Relaxed point defects in Sn2TeSe (Pmc21)

Each is one defect in a periodic cell, named by the atoms that it adds and removes. Nearby atoms may have rearranged, and its site needn't be the most stable one. Unless it was free, the lattice is the bulk crystal's, which may come from another functional.

One Se vacancy (Se11Sn24Te12, charge +2), relaxed in r2SCAN+rVV10:
47
Lattice="-4.2628 9.4494 0 -8.5256 -9.4494 0 0 -4.7247 11.8654" pbc="T T T"
Sn -8.476 -9.052 -0.001
Sn -4.036 -4.127 0.097
Sn -8.451 0.407 0.097
Sn -4.143 5.25 0.076
Sn -4.134 0.453 0.167
Sn -6.411 -7.405 1.957
Sn -6.547 -3.074 2.774
Sn -2.183 -3.14 2.802
Sn -10.746 -3.219 2.875
Sn -2.208 1.496 2.875
Sn -6.548 1.576 2.956
Te -8.518 -10.541 3.118
Te -8.633 -5.858 3.058
Te -8.733 -1.062 3.142
Te -4.335 -1.133 3.083
Te -4.338 3.542 3.088
Te -4.347 -5.742 3.238
Se -10.609 -3.609 5.599
Se -6.485 -3.371 5.556
Se -2.005 -3.429 5.584
Se -2.14 1.123 5.602
Se -6.397 1.115 5.667
Sn -8.92 -10.409 6.02
Sn -8.47 -5.3 5.984
Sn -4.255 -0.575 6.033
Sn -4.18 4.109 6.01
Sn -8.104 -0.982 6.068
Sn -4.223 -5.013 6.242
Sn -10.666 -6.272 8.728
Sn -6.43 3.1 8.741
Sn -10.686 -1.572 8.793
Te -8.478 -8.249 8.917
Sn -6.363 -6.228 8.855
Sn -6.432 -1.537 8.888
Sn -2.136 -1.506 8.862
Te -4.295 -8.352 9.02
Te -8.544 -3.589 9.049
Te -0.029 -3.599 8.999
Te -4.255 1.137 8.996
Te -4.247 -3.518 9.057
Se -6.341 -10.493 11.549
Se -10.602 -6.051 11.46
Se -2.084 -6.042 11.478
Se -2.012 -1.184 11.527
Se -6.304 -5.996 11.569
Se -6.292 -1.238 11.558
Sn -8.531 -8.742 11.863

One Se vacancy (Se11Sn24Te12, charge +1, atomic moments summing to 0.5 μB), relaxed in r2SCAN+rVV10:
47
Lattice="-4.2628 9.4494 0 -8.5256 -9.4494 0 0 -4.7247 11.8654" pbc="T T T"
Sn -8.508 -4.031 0.005
Sn -4.088 -4.12 0.117
Sn -8.465 0.426 0.078
Sn -4.166 5.246 0.073
Sn -4.173 0.439 0.169
Sn -6.412 -7.445 1.979
Sn -2.174 -3.171 2.837
Sn -6.538 -3.11 2.786
Sn -10.714 -3.211 2.866
Sn -2.174 1.493 2.877
Sn -6.527 1.566 2.95
Te -8.515 -10.56 3.117
Te -8.615 -5.846 3.056
Te -8.69 -1.066 3.124
Te -4.324 -1.146 3.074
Te -4.315 3.54 3.083
Te -4.334 -5.775 3.251
Se -10.604 -3.606 5.591
Se -2.008 -3.452 5.613
Se -6.497 -3.376 5.577
Se -2.138 1.137 5.602
Se -6.413 1.12 5.671
Sn -8.892 -10.4 6.013
Sn -8.471 -5.315 5.996
Sn -4.267 -0.565 6.017
Sn -4.171 4.102 6.002
Sn -8.156 -0.961 6.092
Sn -4.249 -5.04 6.245
Sn -10.665 -6.276 8.742
Sn -10.668 -1.53 8.724
Sn -6.362 -6.211 8.793
Sn -6.427 3.148 8.753
Te -8.472 -8.252 8.927
Sn -6.427 -1.501 8.9
Sn -2.134 -1.508 8.854
Te -4.278 -8.329 9.045
Te -8.539 -3.581 9.026
Te -0.005 -3.581 8.981
Te -4.268 1.133 8.993
Te -4.254 -3.522 9.064
Se -6.34 -10.524 11.541
Se -10.609 -6.043 11.474
Se -6.334 -6 11.528
Se -2.091 -6.032 11.495
Se -2.024 -1.182 11.523
Se -6.327 -1.227 11.596
Sn -8.48 -13.757 11.855

One Te vacancy (Se12Sn24Te11, charge +2), loosely relaxed in r2SCAN+rVV10:
47
Lattice="-4.2628 9.4494 0 -8.5256 -9.4494 0 0 -4.7247 11.8654" pbc="T T T"
Sn -4.086 5.199 0.007
Sn -8.423 -9.005 0.081
Sn -4.168 -4.196 0.051
Sn -8.429 0.542 0.098
Sn -4.134 0.469 0.077
Sn -8.44 -4.528 0.47
Sn -2.238 1.543 2.818
Sn -6.458 -7.97 2.909
Sn -10.721 -3.211 2.896
Sn -6.455 -3.162 2.909
Sn -2.236 -3.22 2.869
Sn -6.488 1.521 2.876
Te -4.361 -5.886 3.022
Te -0.069 -1.198 3.02
Te -4.34 -1.143 3.042
Te -4.348 3.584 2.989
Te -8.597 -5.917 3.105
Te -8.604 -1.138 3.062
Se -2.126 1.23 5.514
Se -6.454 -8.262 5.617
Se -10.709 -3.456 5.605
Se -6.347 -3.476 5.593
Se -2.133 -3.546 5.58
Se -6.42 1.247 5.584
Sn -8.564 -10.014 5.92
Sn -4.234 -5.313 5.922
Sn -4.253 4.142 5.902
Sn -8.53 -0.525 5.988
Sn -4.266 -0.483 5.967
Sn -8.517 -5.097 6.15
Sn -2.158 -1.615 8.693
Sn -10.71 -6.023 8.844
Sn -10.749 -1.445 8.819
Sn -6.396 -1.362 8.788
Sn -6.388 3.204 8.81
Sn -6.321 -6.017 8.854
Te -4.138 1.224 8.925
Te -4.34 -8.222 8.963
Te -12.73 -3.689 8.961
Te -4.346 -3.613 8.953
Te -8.547 -3.374 8.969
Se -2.051 -1.387 11.403
Se -6.307 -10.753 11.528
Se -10.508 -5.987 11.522
Se -6.363 -5.959 11.507
Se -2.057 -6.034 11.516
Se -6.295 -1.181 11.481

One Te vacancy (Se12Sn24Te11, charge -2), relaxed in r2SCAN+rVV10:
47
Lattice="-4.2628 9.4494 0 -8.5256 -9.4494 0 0 -4.7247 11.8654" pbc="T T T"
Sn -8.476 -8.956 0.004
Sn -8.479 0.538 0.049
Sn -4.172 0.456 0.019
Sn -4.141 -4.241 0.071
Sn -10.696 -3.255 2.757
Sn -6.429 -3.216 2.835
Sn -6.437 -7.934 2.931
Sn -2.184 1.497 2.895
Te -8.545 -5.832 2.985
Sn -2.224 -3.271 2.963
Te -0.058 -1.227 3.048
Sn -6.469 1.508 2.957
Te -8.59 -1.199 3.065
Te -4.277 -1.124 3.066
Te -4.302 3.53 3.099
Te -4.325 -5.894 3.199
Se -10.634 -3.469 5.515
Se -6.452 -8.319 5.648
Se -6.397 -3.437 5.59
Se -2.085 1.173 5.625
Se -2.09 -3.569 5.68
Se -6.412 1.147 5.657
Sn -8.498 -5.207 5.865
Sn -8.544 -10.113 5.97
Sn -4.226 -0.562 6.044
Sn -8.574 -0.624 6.057
Sn -4.119 4.159 6.105
Sn -4.332 -5.211 6.22
Sn -2.105 -1.608 8.729
Sn -10.145 -6.176 8.784
Sn -7.041 -6.07 8.826
Sn -6.418 -1.32 8.838
Sn -6.405 3.131 8.808
Sn -6.868 -10.486 8.966
Te -4.337 -8.288 9.048
Te -12.744 -3.575 8.973
Te -4.299 -3.541 8.981
Te -8.592 -3.44 9.003
Te -4.14 1.164 8.971
Sn -8.377 -8.896 11.159
Se -1.992 -1.234 11.426
Se -10.596 -5.976 11.475
Se -2.045 -6.021 11.503
Se -6.377 -5.944 11.481
Se -6.28 -1.26 11.536
Se -6.257 -10.689 11.627
Sn -4.103 0.48 11.859

One Te vacancy (Se12Sn24Te11, charge +1, atomic moments summing to 0.5 μB), relaxed in r2SCAN+rVV10:
47
Lattice="-4.2628 9.4494 0 -8.5256 -9.4494 0 0 -4.7247 11.8654" pbc="T T T"
Sn -8.425 -9.028 0.016
Sn -4.122 0.496 0.018
Sn -4.161 -4.215 0.054
Sn -8.438 0.525 0.091
Sn -8.427 -4.446 0.382
Sn -2.248 1.549 2.826
Sn -6.472 -7.917 2.905
Sn -10.752 -3.156 2.879
Sn -2.23 -3.209 2.906
Sn -6.466 -3.138 2.92
Sn -6.486 1.545 2.883
Te -4.36 -5.853 3.043
Te -4.33 -1.113 3.045
Te -4.352 3.601 2.991
Te -8.617 -5.849 3.056
Te -8.621 -1.097 3.06
Te -0.099 -1.146 3.057
Se -2.148 1.28 5.539
Se -6.459 -8.198 5.615
Se -2.13 -3.53 5.61
Se -10.721 -3.41 5.58
Se -6.373 -3.443 5.606
Se -6.404 1.25 5.595
Sn -4.234 4.16 5.942
Sn -8.579 -9.93 5.969
Sn -4.258 -5.272 5.998
Sn -8.532 -0.49 5.996
Sn -4.256 -0.496 5.997
Sn -8.55 -5.063 6.098
Sn -2.123 -1.705 8.682
Sn -10.749 -1.448 8.843
Sn -6.378 -1.432 8.785
Sn -6.379 3.17 8.787
Sn -10.385 -6.277 8.856
Sn -6.637 -6.265 8.905
Te -12.702 -3.731 8.934
Te -4.335 -3.633 8.932
Te -8.559 -3.419 8.949
Te -4.104 1.195 8.925
Te -4.374 -8.259 8.968
Se -2.005 -1.338 11.387
Se -6.301 -10.745 11.535
Se -10.494 -6.027 11.533
Se -2.063 -6.039 11.491
Se -6.336 -5.934 11.528
Se -6.293 -1.211 11.476
Sn -4.086 0.467 11.852

One Te vacancy (Se12Sn24Te11, charge -1, atomic moments summing to 0.5 μB), relaxed in r2SCAN+rVV10:
47
Lattice="-4.2628 9.4494 0 -8.5256 -9.4494 0 0 -4.7247 11.8654" pbc="T T T"
Sn -8.48 -8.958 -0.001
Sn -4.141 -4.201 0.052
Sn -8.467 0.582 0.069
Sn -10.69 -3.243 2.788
Sn -6.433 -3.217 2.862
Sn -2.216 -3.242 2.917
Sn -6.463 1.497 2.936
Sn -2.184 1.505 2.884
Sn -6.445 -7.929 2.953
Te -8.557 -5.841 3.014
Te -4.31 -5.897 3.15
Te -8.585 -1.192 3.073
Te -0.052 -1.209 3.052
Te -4.283 -1.129 3.072
Te -4.311 3.54 3.067
Se -10.644 -3.49 5.532
Se -2.1 -3.553 5.641
Se -6.374 -3.497 5.601
Se -6.407 1.156 5.643
Se -2.096 1.184 5.6
Se -6.439 -8.315 5.668
Sn -8.502 -5.239 5.893
Sn -8.544 -10.094 5.964
Sn -8.546 -0.621 6.033
Sn -4.23 -0.561 6.028
Sn -4.168 4.144 6.014
Sn -4.256 -5.271 6.101
Sn -2.119 -1.642 8.735
Sn -10.277 -6.204 8.839
Sn -6.447 -1.359 8.838
Sn -6.406 3.16 8.806
Sn -6.991 -6.091 8.872
Sn -6.804 -10.509 9.008
Te -4.375 -8.277 9.02
Te -12.73 -3.624 8.962
Te -4.332 -3.582 8.962
Te -8.587 -3.428 9.009
Te -4.106 1.206 8.955
Sn -8.387 -8.866 11.283
Se -1.981 -1.262 11.43
Se -10.561 -5.957 11.523
Se -2.07 -6.023 11.509
Se -6.399 -5.939 11.516
Se -6.266 -1.209 11.53
Se -6.288 -10.673 11.662
Sn -4.177 -4.247 11.862
Sn -4.066 0.493 11.851

One Sn vacancy (Se12Sn23Te12, charge -2), relaxed in r2SCAN+rVV10:
47
Lattice="-4.2628 9.4494 0 -8.5256 -9.4494 0 0 -4.7247 11.8654" pbc="T T T"
Sn -4.131 5.268 0.032
Sn -8.457 0.354 0.085
Sn -4.139 0.352 0.089
Sn -6.462 -7.926 2.847
Sn -2.268 1.556 2.845
Sn -10.785 -3.182 2.857
Sn -6.501 -3.236 2.862
Sn -2.222 -3.193 2.874
Te -0.098 -1.095 2.934
Sn -6.458 1.563 2.887
Te -8.609 -5.89 3.06
Te -4.333 -5.861 3.086
Te -8.6 -1.168 3.084
Te -4.371 -1.164 3.091
Te -4.354 3.615 3.122
Se -6.425 -8.285 5.561
Se -10.652 -3.463 5.591
Se -6.409 -3.524 5.593
Se -2.161 -3.44 5.603
Se -6.418 1.215 5.61
Se -2.149 1.206 5.562
Sn -8.558 -10.064 5.853
Sn -8.543 -5.251 6.008
Sn -4.249 -5.236 6.025
Sn -8.528 -0.544 6.026
Sn -4.268 -0.503 6.04
Sn -4.269 4.349 6.219
Sn -6.408 -6.262 8.749
Sn -2.096 -1.552 8.784
Sn -6.406 -1.511 8.828
Te -8.515 -8.319 8.889
Sn -10.715 -1.517 8.851
Te -8.507 1.159 8.896
Sn -6.394 3.268 8.905
Sn -10.639 -6.193 8.958
Te -8.508 -3.565 9
Te -4.27 -3.553 9.02
Te -4.246 1.224 8.976
Te -8.527 -13.02 9.064
Se -6.303 -10.606 11.503
Se -6.32 -6.09 11.463
Se -6.301 -1.162 11.505
Se -2.036 -1.185 11.478
Se -10.428 -6.159 11.597
Se -2.195 -6.148 11.552
Sn -8.448 -8.798 11.824
Sn -4.123 -8.789 11.84

One interstitial Se atom (Se13Sn24Te12, charge -2), loosely relaxed in r2SCAN+rVV10:
49
Lattice="-4.2628 9.4494 0 -8.5256 -9.4494 0 0 -4.7247 11.8654" pbc="T T T"
Sn -4.154 -4.043 0.01
Sn -4.378 0.672 0.036
Sn -8.379 -4.048 0.054
Sn -8.36 0.551 0.094
Sn -4.312 5.286 0.142
Sn -4.23 8.534 0.065
Se -8.437 -7.87 0.635
Sn -1.988 1.591 2.617
Sn -6.53 -7.961 2.832
Sn -2.201 -3.318 2.893
Sn -6.393 -3.131 2.87
Sn -6.392 1.617 2.94
Te -4.298 -5.817 3.029
Sn -10.676 -3.249 2.997
Te -0.043 -1.195 3.147
Te -8.559 -1.133 3.102
Te -4.265 -1.117 3.083
Te -4.29 3.672 3.103
Te -8.523 -5.781 3.276
Se -6.343 -3.47 5.606
Se -2.159 -3.43 5.621
Se -6.356 1.243 5.638
Se -2.059 1.287 5.608
Se -6.387 -8.232 5.695
Se -10.623 -3.461 5.702
Sn -4.237 -5.234 5.934
Sn -8.494 -0.495 6.025
Sn -4.124 -0.46 5.981
Sn -8.511 -9.895 6.142
Sn -8.468 -5.196 6.121
Sn -4.268 4.324 6.137
Sn -6.411 -6.227 8.726
Sn -6.497 3.287 8.744
Sn -10.578 -6.274 8.777
Sn -10.702 -1.554 8.808
Sn -6.418 -1.392 8.751
Te -8.468 -8.318 8.941
Te -4.291 -8.271 8.903
Sn -2.121 -1.475 8.877
Te -0.024 -3.601 8.978
Te -8.483 -3.475 9.026
Te -4.309 -3.427 8.972
Te -4.303 1.303 9.06
Se -2.653 -6.03 11.441
Se -6.204 -10.495 11.456
Se -10.054 -6.197 11.477
Se -6.341 -5.944 11.484
Se -6.379 -1.166 11.465
Se -2.138 -0.979 11.544

One interstitial Se atom (Se13Sn24Te12, charge -1, atomic moments summing to 0.7 μB), relaxed in r2SCAN+rVV10:
49
Lattice="-4.2628 9.4494 0 -8.5256 -9.4494 0 0 -4.7247 11.8654" pbc="T T T"
Sn -8.387 -4.054 0.064
Sn -8.378 0.53 0.095
Sn -4.328 0.614 0.052
Sn -4.266 5.245 0.107
Sn -4.212 8.503 0.178
Se -8.394 -7.894 0.604
Sn -1.998 1.613 2.669
Sn -6.544 -7.953 2.874
Sn -2.227 -3.3 2.922
Sn -6.399 -3.099 2.889
Sn -6.404 1.609 2.931
Te -4.331 -5.835 2.993
Sn -10.672 -3.246 3
Te -4.288 3.68 3.047
Te -8.576 -1.094 3.081
Te -4.267 -1.077 3.072
Te -8.522 -5.748 3.232
Te -0.06 -1.212 3.176
Se -2.182 -3.453 5.623
Se -6.345 -3.445 5.611
Se -6.365 1.272 5.631
Se -2.061 1.33 5.603
Se -6.398 -8.2 5.707
Se -10.616 -3.454 5.699
Sn -4.263 -5.252 5.914
Sn -8.498 -0.48 6.013
Sn -4.136 -0.422 5.985
Sn -8.463 -5.189 6.096
Sn -4.257 4.322 6.112
Sn -8.516 -9.858 6.177
Sn -10.59 -6.273 8.746
Sn -6.412 -6.208 8.745
Sn -6.465 3.282 8.737
Sn -10.703 -1.54 8.82
Sn -6.414 -1.412 8.78
Te -4.287 -8.257 8.9
Sn -2.119 -1.502 8.876
Te -4.278 5.858 8.937
Te -8.467 -8.3 8.951
Te -8.494 -3.484 9.028
Te -4.297 -3.469 8.983
Te -4.286 1.291 9.041
Se -10.102 -6.222 11.448
Se -2.582 -6.097 11.439
Se -6.229 -10.503 11.462
Se -6.336 -5.959 11.494
Se -6.383 -1.142 11.48
Se -2.097 -1.025 11.544
Sn -4.181 -8.758 11.862

One interstitial Te atom (Se12Sn24Te13, charge -2), relaxed in r2SCAN+rVV10:
49
Lattice="-4.2628 9.4494 0 -8.5256 -9.4494 0 0 -4.7247 11.8654" pbc="T T T"
Sn -8.302 -4.135 0.047
Sn -8.777 0.58 0.071
Sn -4.162 5.092 0.138
Te -7.56 -7.986 0.291
Sn -4.163 8.285 0.306
Sn -6.477 -3.159 2.879
Sn -2.271 -3.247 2.912
Sn -6.49 1.558 2.898
Sn -2.157 1.586 2.857
Te -4.36 -5.803 2.966
Sn -10.697 -3.293 2.984
Sn -6.521 -7.961 3.076
Te -8.652 -1.121 3.094
Te -4.328 -1.111 3.104
Te -4.35 3.594 3.082
Te -8.573 -5.779 3.197
Te -0.054 -1.201 3.244
Se -6.408 -3.494 5.604
Se -2.224 -3.464 5.61
Se -6.395 1.249 5.62
Se -2.13 1.296 5.609
Se -10.643 -3.494 5.665
Se -6.376 -8.17 5.914
Sn -4.303 -5.287 5.894
Sn -8.511 -0.497 6.044
Sn -4.217 -0.464 6.016
Sn -8.516 -5.247 6.085
Sn -8.467 -9.868 6.237
Sn -4.309 4.331 6.151
Sn -10.61 -1.462 8.67
Sn -10.612 -6.344 8.764
Sn -6.408 -6.206 8.785
Te -12.744 -3.491 8.823
Sn -2.145 -1.488 8.831
Sn -6.485 -1.398 8.794
Te -8.456 -8.357 8.947
Te -4.141 -8.089 8.863
Te -4.347 -3.436 8.923
Sn -6.397 3.488 8.857
Te -8.555 -3.519 9.008
Te -4.343 1.273 9.085
Se -5.943 -10.24 11.283
Se -10.047 -6.49 11.447
Se -6.397 -5.98 11.493
Se -2.579 -5.719 11.505
Se -2.003 -1.208 11.502
Se -6.398 -1.145 11.484
Sn -3.974 -8.454 11.786
Sn -4.627 -3.969 11.854

One interstitial Sn atom (Se12Sn25Te12, charge +2), relaxed in r2SCAN+rVV10:
49
Lattice="-4.2628 9.4494 0 -8.5256 -9.4494 0 0 -4.7247 11.8654" pbc="T T T"
Sn -4.168 -4.378 0.082
Sn -8.463 -4.42 0.267
Sn -8.447 0.266 0.283
Sn -6.518 -7.953 2.72
Sn -2.249 -3.266 2.74
Sn -10.821 -3.218 2.712
Sn -2.142 1.606 2.693
Sn -6.309 -3.121 2.766
Sn -6.476 1.411 2.829
Te -0.155 -1.212 2.856
Te -4.176 -1.004 2.958
Te -4.388 3.496 2.958
Te -4.355 -6.006 3.053
Te -8.504 -5.778 3.125
Te -8.6 -1.255 3.117
Se -11.117 -3.408 5.438
Se -2.04 1.131 5.4
Se -6.502 -8.574 5.453
Se -2.099 -3.611 5.477
Se -5.783 -3.233 5.483
Se -6.343 1.093 5.569
Sn -8.57 -10.532 5.787
Sn -4.265 -0.731 5.935
Sn -4.323 4.01 5.888
Sn -4.134 -5.348 5.997
Sn -8.433 -3.794 6.119
Sn -8.396 -0.511 6.16
Sn -8.474 -6.882 6.285
Sn -2.154 -1.503 8.716
Sn -6.438 3.147 8.744
Sn -6.413 -1.558 8.84
Sn -10.747 -1.523 8.835
Te -8.567 -8.255 8.939
Te -4.312 -8.337 8.939
Sn -10.745 -6.168 8.857
Sn -6.387 -6.189 8.934
Te -4.268 -3.599 8.915
Te -4.257 1.158 8.912
Te -4.318 5.839 8.896
Te -8.543 -3.562 9.117
Se -2.102 -6.037 11.439
Se -2.074 -1.286 11.434
Se -6.373 -10.818 11.519
Se -10.673 -6.025 11.527
Se -6.279 -1.314 11.496
Se -6.265 -6.053 11.591
Sn -8.531 -13.687 11.826
Sn -4.163 0.491 11.831
Sn -4.142 -4.233 11.864

One interstitial Sn atom (Se12Sn25Te12, charge +1, atomic moments summing to 0.5 μB), relaxed in r2SCAN+rVV10:
49
Lattice="-4.2628 9.4494 0 -8.5256 -9.4494 0 0 -4.7247 11.8654" pbc="T T T"
Sn -4.176 0.488 0.006
Sn -4.207 -4.342 0.091
Sn -8.514 -4.37 0.178
Sn -8.466 0.324 0.253
Sn -6.507 -7.993 2.715
Sn -10.789 -3.209 2.668
Sn -2.112 1.587 2.728
Sn -2.23 -3.31 2.776
Sn -6.297 -3.164 2.757
Sn -6.44 1.374 2.828
Te -0.155 -1.225 2.859
Te -4.144 -1.028 2.959
Te -4.363 3.478 2.962
Te -8.463 -5.782 3.115
Te -8.573 -1.27 3.107
Te -8.592 3.385 3.058
Se -6.469 -8.568 5.444
Se -11.139 -3.404 5.416
Se -2.038 1.159 5.434
Se -2.086 -3.658 5.501
Se -5.749 -3.297 5.479
Se -6.35 1.035 5.565
Sn -8.548 -10.482 5.784
Sn -4.282 -0.772 5.924
Sn -4.286 3.984 5.879
Sn -4.116 -5.417 5.98
Sn -8.457 -3.74 6.05
Sn -8.462 -6.786 6.244
Sn -8.439 -0.566 6.167
Sn -2.168 -1.506 8.72
Sn -10.753 -1.493 8.82
Sn -6.441 3.179 8.766
Sn -10.726 -6.168 8.865
Sn -6.406 -6.193 8.906
Te -4.29 -3.594 8.935
Te -0.045 -3.592 8.915
Sn -6.422 -1.526 8.865
Te -4.268 1.161 8.922
Te -8.567 -8.262 8.982
Te -4.311 -8.303 8.984
Te -8.555 -3.546 9.091
Se -2.112 -1.295 11.438
Se -6.387 -10.789 11.514
Se -10.667 -6.003 11.549
Se -2.1 -6.014 11.462
Se -6.315 -1.294 11.536
Se -6.302 -6.044 11.583
Sn -8.527 -13.658 11.846
Sn -4.189 0.499 11.831

Se in place of one Sn atom (Se13Sn23Te12, charge +2), relaxed in r2SCAN+rVV10:
48
Lattice="-4.2628 9.4494 0 -8.5256 -9.4494 0 0 -4.7247 11.8654" pbc="T T T"
Sn -8.434 -8.94 0.017
Sn -8.392 0.526 0.05
Sn -4.104 0.451 0.036
Sn -4.13 5.196 0.043
Sn -2.225 -3.159 2.831
Sn -10.737 -3.179 2.875
Sn -6.565 -3.14 2.859
Sn -6.477 1.401 2.933
Sn -2.287 1.411 2.881
Te -8.707 -5.926 3.031
Te -8.677 -1.076 3.033
Te -0.078 -1.143 2.984
Te -4.377 3.455 3.04
Te -4.257 -5.895 3.084
Te -4.38 -1.157 3.051
Se -6.467 -7.458 3.38
Se -10.715 -3.504 5.566
Se -6.456 -3.468 5.574
Se -2.1 -3.474 5.55
Se -6.43 1.181 5.646
Se -2.17 1.163 5.593
Se -6.503 -8.228 5.654
Sn -8.682 -10.116 5.925
Sn -8.59 -5.193 6.039
Sn -8.504 -0.589 5.993
Sn -4.3 -0.571 6.03
Sn -4.268 4.155 5.968
Sn -4.259 -5.13 6.085
Sn -10.622 -6.225 8.807
Sn -6.379 -1.515 8.786
Sn -2.08 -1.532 8.783
Sn -6.366 3.176 8.759
Te -8.466 -8.271 8.928
Sn -6.364 -6.204 8.853
Sn -10.641 -1.509 8.884
Te -12.75 -3.582 8.95
Te -8.479 -3.559 8.966
Te -4.213 -3.549 8.966
Te -8.504 1.151 8.952
Te -4.199 1.179 8.997
Se -10.541 -5.95 11.498
Se -6.288 -5.997 11.538
Se -2.022 -6.037 11.469
Se -1.995 -1.251 11.478
Se -6.3 -1.238 11.479
Se -6.297 -10.718 11.57
Sn -8.392 -8.929 11.852
Sn -4.147 -8.922 11.857

Te in place of one Sn atom (Se12Sn23Te13, charge +2), relaxed in r2SCAN+rVV10:
48
Lattice="-4.2628 9.4494 0 -8.5256 -9.4494 0 0 -4.7247 11.8654" pbc="T T T"
Sn -8.391 0.489 0.031
Sn -4.119 0.455 0.044
Sn -4.134 5.204 0.051
Sn -10.751 -3.174 2.906
Sn -6.528 -3.152 2.858
Sn -2.258 -3.175 2.919
Sn -2.316 1.435 2.875
Sn -6.47 1.452 2.903
Te -8.694 -5.897 3.043
Te -4.318 -5.869 3.04
Te -8.665 -1.082 3.047
Te -4.367 -1.142 3.044
Te -0.078 -1.141 3.008
Te -4.371 3.52 3.062
Te -6.549 -7.767 3.167
Se -10.684 -3.493 5.601
Se -2.118 -3.469 5.607
Se -6.438 -3.442 5.574
Se -6.417 1.214 5.616
Se -2.168 1.186 5.589
Se -6.463 -8.255 5.689
Sn -8.676 -10.081 6.007
Sn -8.428 -0.604 6.015
Sn -4.294 -0.539 6.029
Sn -4.247 4.177 6.01
Sn -8.547 -5.18 6.087
Sn -4.274 -5.14 6.106
Sn -10.642 -6.243 8.767
Sn -6.374 -6.205 8.825
Sn -10.64 -1.512 8.826
Sn -6.378 -1.505 8.785
Sn -2.105 -1.523 8.816
Sn -6.357 3.2 8.776
Te -8.477 -8.267 8.918
Te -8.501 1.184 8.943
Te -12.758 -3.564 8.965
Te -8.48 -3.549 8.969
Te -4.228 -3.546 8.973
Te -4.215 1.174 8.986
Se -6.292 -10.698 11.518
Se -10.532 -5.986 11.464
Se -6.295 -6.004 11.514
Se -2.014 -6.014 11.482
Se -2.011 -1.267 11.503
Se -6.296 -1.234 11.475
Sn -8.407 -8.941 11.845
Sn -8.402 -13.709 11.861
Sn -4.15 -8.935 11.853

Te in place of one Sn atom (Se12Sn23Te13, charge +1, atomic moments summing to 0.6 μB), loosely relaxed in r2SCAN+rVV10:
48
Lattice="-4.2628 9.4494 0 -8.5256 -9.4494 0 0 -4.7247 11.8654" pbc="T T T"
Sn -8.423 -8.963 0.034
Sn -4.125 0.454 0.033
Sn -4.124 5.193 0.049
Sn -8.395 0.477 0.057
Sn -6.534 -3.162 2.814
Sn -10.781 -3.17 2.93
Sn -2.236 -3.119 2.902
Sn -6.474 1.454 2.896
Sn -2.31 1.473 2.866
Te -4.22 -5.805 3.024
Te -8.859 -5.736 2.964
Te -8.649 -1.127 3.055
Te -4.384 -1.123 3.062
Te -0.085 -1.078 3.052
Te -4.395 3.53 3.07
Te -6.528 -7.54 3.289
Se -6.428 -3.493 5.537
Se -10.717 -3.467 5.631
Se -2.135 -3.476 5.605
Se -6.426 1.201 5.61
Se -2.153 1.208 5.589
Se -6.337 -8.388 5.784
Sn -8.642 -10.063 6.025
Sn -8.576 -5.183 6.009
Sn -8.396 -0.679 6.016
Sn -4.278 -0.514 6.049
Sn -4.28 4.188 6.023
Sn -4.278 -5.178 6.057
Sn -10.638 -6.25 8.791
Sn -6.369 -6.255 8.784
Sn -10.633 -1.546 8.8
Sn -6.364 -1.535 8.788
Sn -2.109 -1.546 8.773
Sn -6.365 3.186 8.782
Te -8.493 -8.287 8.948
Te -8.496 1.151 8.943
Te -12.76 -3.581 8.969
Te -8.484 -3.576 8.964
Te -4.231 -3.573 8.956
Te -4.228 1.161 8.977
Se -6.288 -10.728 11.499
Se -10.552 -5.977 11.494
Se -6.286 -5.999 11.485
Se -2.021 -6.014 11.488
Se -6.285 -1.257 11.479
Se -2.012 -1.266 11.466
Sn -8.387 -8.954 11.852
Sn -4.148 -8.957 11.855

Sn in place of one Se atom (Se11Sn25Te12, charge -2), relaxed in r2SCAN+rVV10:
48
Lattice="-4.2628 9.4494 0 -8.5256 -9.4494 0 0 -4.7247 11.8654" pbc="T T T"
Sn -4.142 0.496 0.048
Sn -8.382 -4.228 0.086
Sn -4.137 -4.219 0.08
Sn -8.446 0.436 0.118
Sn -4.154 5.186 0.076
Sn -8.331 -8.945 0.178
Sn -6.502 -7.905 2.777
Sn -10.764 -3.193 2.945
Sn -6.51 -3.24 2.88
Sn -2.208 -3.21 2.883
Sn -6.468 1.52 2.876
Sn -2.243 1.503 2.869
Te -8.653 -5.878 3.027
Te -4.322 -5.874 2.99
Te -4.339 3.577 3.043
Te -8.585 -1.186 3.125
Te -4.368 -1.19 3.08
Te -0.105 -1.12 3.077
Se -6.395 -3.607 5.605
Se -2.167 -3.556 5.571
Se -10.669 -3.516 5.615
Se -2.199 1.219 5.586
Se -6.337 1.271 5.584
Sn -6.396 -8.008 5.653
Sn -4.363 -5.435 5.931
Sn -8.525 -9.944 6.045
Sn -8.388 -5.442 5.979
Sn -4.263 -0.522 6.013
Sn -4.267 4.252 6.005
Sn -8.495 -0.428 6.088
Sn -10.673 -1.501 8.689
Sn -6.445 -1.499 8.74
Sn -2.106 -1.506 8.711
Sn -10.691 -6.219 8.759
Sn -6.404 -6.244 8.757
Sn -6.407 3.282 8.806
Te -8.49 -12.986 9.029
Te -4.221 -8.242 9.021
Te -8.54 -3.525 9.036
Te -4.257 -3.535 9.002
Te -4.274 1.191 8.998
Te -8.545 -8.249 9.057
Se -6.293 -10.655 11.421
Se -10.579 -6.007 11.493
Se -6.27 -5.98 11.507
Se -2.047 -5.948 11.509
Se -6.315 -1.253 11.504
Se -2.027 -1.234 11.465
